Relaxed point defects in CaCu5V2O12 (P21/m)

Each is one defect in a periodic cell, named by the atoms that it adds and removes. Nearby atoms may have rearranged, and its site needn't be the most stable one. Unless it was free, the lattice is the bulk crystal's, which may come from another functional.

One O vacancy (Ca4Cu20O47V8, net moment 1.9 μB), relaxed in r2SCAN:
79
Lattice="0 -8.559 0 0.4817 0 -9.8872 10.1361 0 14.3997" pbc="T T T"
O 0.667 -4.076 -8.662
O 1.254 -6.699 -8.354
O 1.407 -1.395 -8.111
Cu 1.802 -4.824 -7.447
O 2.664 -3.217 -6.683
Cu 1.528 -7.578 -6.526
O 2.888 -6.091 -6.423
O 2.778 -0.431 -6.18
Ca 1.103 -1.876 -4.971
V 3.136 -6.059 -4.699
O 4.025 -4.708 -4.337
O 3.256 -2.167 -4.169
O 3.935 -7.493 -4.11
O 1.591 -6.059 -3.971
O 0.62 -1.314 -2.777
Cu 5.197 -6.93 -2.515
Cu 1.001 -5.136 -2.455
V 3.42 -2.274 -2.494
O 5.05 -2.376 -2.186
Cu 1.265 -8.356 -1.997
O 2.649 -3.665 -1.772
O 2.763 -0.871 -1.554
O 5.164 -5.412 -1.43
O 5.079 -8.178 -1.142
O 1.716 -6.777 -1.132
Cu 4.11 -4.072 -0.55
Ca 0.973 -2.566 -0.36
Cu 6.672 -8.315 -0.211
Cu 6.585 -5.332 -0.213
Cu 4.144 -0.888 -0.191
V 2.216 -6.854 0.561
O 5.492 -4.038 0.735
O 3.14 -5.439 0.805
O 3.216 -2.302 0.763
O 5.678 -1.154 0.764
O 2.961 -8.231 1.081
O 7.971 -8.143 1.135
O 7.772 -5.56 1.362
Cu 4.535 -5.182 2.01
Cu 5.55 -2.546 2.012
O 5.558 -6.931 2.086
V 7.193 -6.925 2.242
V 2.451 -1.723 2.295
O 5.316 -4.126 3.283
O 8.04 -2.899 3.278
O 4.365 -1.64 3.322
O 7.255 -0.123 3.617
O 7.45 -6.23 3.923
O 9.781 -1.045 4.107
V 8.206 -1.471 4.229
Cu 4.067 -3.189 4.473
Ca 9.722 -6.004 4.613
Cu 6.631 -4.553 4.636
Cu 3.963 -0.305 4.593
Cu 6.56 -7.572 4.955
O 5.789 -3.044 5.347
O 5.513 -0.32 5.617
O 8.061 -4.776 5.917
O 8.03 -1.754 5.984
O 6.074 -6.346 6.207
O 8.555 -7.517 6.361
Cu 9.233 -3.393 6.431
Cu 6.166 -1.905 6.713
V 7.985 -6.143 7.231
Cu 9.153 -0.552 7.263
O 9.41 -5.591 7.908
O 9.458 -2.368 8.101
O 6.99 -1.209 8.343
O 7.247 -3.934 8.597
O 10.193 -8.376 8.654
O 7.16 -6.725 8.718
V 7.919 -2.49 8.984
Ca 9.29 -6.428 10.028
O 10.012 -4.133 10.692
O 8.209 -2.225 10.701
Cu 9.001 -0.602 11.393
Cu 8.839 -3.49 11.894
O 9.807 -7.564 12.036
O 9.871 -4.339 13.102
